Relaxed structures: Ra2GeO4

Films of Ra2GeO4 with (001) faces were cut to different thicknesses. Each has the bulk's composition, and bare surfaces. Indices refer to the conventional cell of the ordered crystal (I4/mmm). The in-plane lattice was held at the bulk's, and all atoms relaxed.

The (001) surface of Ra2GeO4 (I4/mmm), 6.7 Å film, relaxed in HSE06:
7
Lattice="4.0557 0 0 0 4.0557 0 0 0 16.8269" pbc="T T F"
Ra 0 0 6.496
O 2.028 2.028 6.583
O 2.028 0 8.413
O 0 2.028 8.413
Ge 2.028 2.028 8.413
O 2.028 2.028 10.244
Ra 0 0 10.331

The (001) surface of Ra2GeO4 (I4/mmm), 6.7 Å film, relaxed in PBEsol:
7
Lattice="4.0518 0 0 0 4.0518 0 0 0 16.8269" pbc="T T F"
Ra 0 0 6.501
O 2.026 2.026 6.568
O 2.026 0 8.413
O 0 2.026 8.413
Ge 2.026 2.026 8.413
Ra 0 0 10.326
O 2.026 2.026 10.259

The (001) surface of Ra2GeO4 (I4/mmm), 6.7 Å film, relaxed in r2SCAN:
7
Lattice="4.0701 0 0 0 4.0701 0 0 0 16.8269" pbc="T T F"
Ra 0 0 6.483
O 2.035 2.035 6.578
O 2.035 0 8.413
O 0 2.035 8.413
Ge 2.035 2.035 8.413
O 2.035 2.035 10.249
Ra 0 0 10.344

The (001) surface of Ra2GeO4 (I4/mmm), 6.7 Å film, relaxed in r2SCAN+D3(BJ):
7
Lattice="4.0546 0 0 0 4.0546 0 0 0 16.8269" pbc="T T F"
Ra 0 0 6.477
O 2.027 2.027 6.575
O 2.027 0 8.413
O 0 2.027 8.413
Ge 2.027 2.027 8.413
Ra 0 0 10.35
O 2.027 2.027 10.252

The (001) surface of Ra2GeO4 (I4/mmm), 20.0 Å film, relaxed in HSE06:
21
Lattice="4.0557 0 0 0 4.0557 0 0 0 30.1748" pbc="T T F"
Ra 0 0 6.421
O 2.028 2.028 6.507
O 2.028 0 8.335
O 0 2.028 8.335
Ge 2.028 2.028 8.336
O 2.028 2.028 10.182
Ra 0 0 10.255
O 0 0 13.243
Ra 2.028 2.028 13.171
Ge 0 0 15.087
O 2.028 0 15.087
O 0 2.028 15.087
O 0 0 16.931
Ra 2.028 2.028 17.004
Ra 0 0 19.92
O 2.028 2.028 19.993
O 2.028 0 21.84
O 0 2.028 21.84
Ge 2.028 2.028 21.839
O 2.028 2.028 23.668
Ra 0 0 23.754

The (001) surface of Ra2GeO4 (I4/mmm), 20.0 Å film, relaxed in PBEsol:
21
Lattice="4.0518 0 0 0 4.0518 0 0 0 30.1748" pbc="T T F"
Ra 0 0 6.503
O 2.026 2.026 6.568
O 2.026 0 8.41
O 0 2.026 8.41
Ge 2.026 2.026 8.411
Ra 0 0 10.329
O 2.026 2.026 10.276
O 0 0 13.226
Ra 2.026 2.026 13.174
Ge 0 0 15.087
O 2.026 0 15.087
O 0 2.026 15.087
O 0 0 16.949
Ra 2.026 2.026 17.001
Ra 0 0 19.846
O 2.026 2.026 19.899
O 2.026 0 21.765
O 0 2.026 21.765
Ge 2.026 2.026 21.763
O 2.026 2.026 23.606
Ra 0 0 23.672

The (001) surface of Ra2GeO4 (I4/mmm), 20.0 Å film, relaxed in r2SCAN:
21
Lattice="4.0701 0 0 0 4.0701 0 0 0 30.1748" pbc="T T F"
Ra 0 0 6.413
O 2.035 2.035 6.506
O 2.035 0 8.339
O 0 2.035 8.339
Ge 2.035 2.035 8.339
O 2.035 2.035 10.192
Ra 0 0 10.273
O 0 0 13.237
Ra 2.035 2.035 13.158
Ge 0 0 15.087
O 2.035 0 15.087
O 0 2.035 15.087
O 0 0 16.937
Ra 2.035 2.035 17.017
Ra 0 0 19.902
O 2.035 2.035 19.983
O 2.035 0 21.836
O 0 2.035 21.836
Ge 2.035 2.035 21.835
O 2.035 2.035 23.669
Ra 0 0 23.762

The (001) surface of Ra2GeO4 (I4/mmm), 20.0 Å film, relaxed in r2SCAN+D3(BJ):
21
Lattice="4.0546 0 0 0 4.0546 0 0 0 30.1748" pbc="T T F"
Ra 0 0 6.434
O 2.027 2.027 6.529
O 2.027 0 8.365
O 0 2.027 8.365
Ge 2.027 2.027 8.365
O 2.027 2.027 10.219
Ra 0 0 10.301
O 0 0 13.237
Ra 2.027 2.027 13.156
Ge 0 0 15.087
O 2.027 0 15.087
O 0 2.027 15.087
O 0 0 16.938
Ra 2.027 2.027 17.019
Ra 0 0 19.874
O 2.027 2.027 19.956
O 2.027 0 21.81
O 0 2.027 21.81
Ge 2.027 2.027 21.81
O 2.027 2.027 23.646
Ra 0 0 23.741
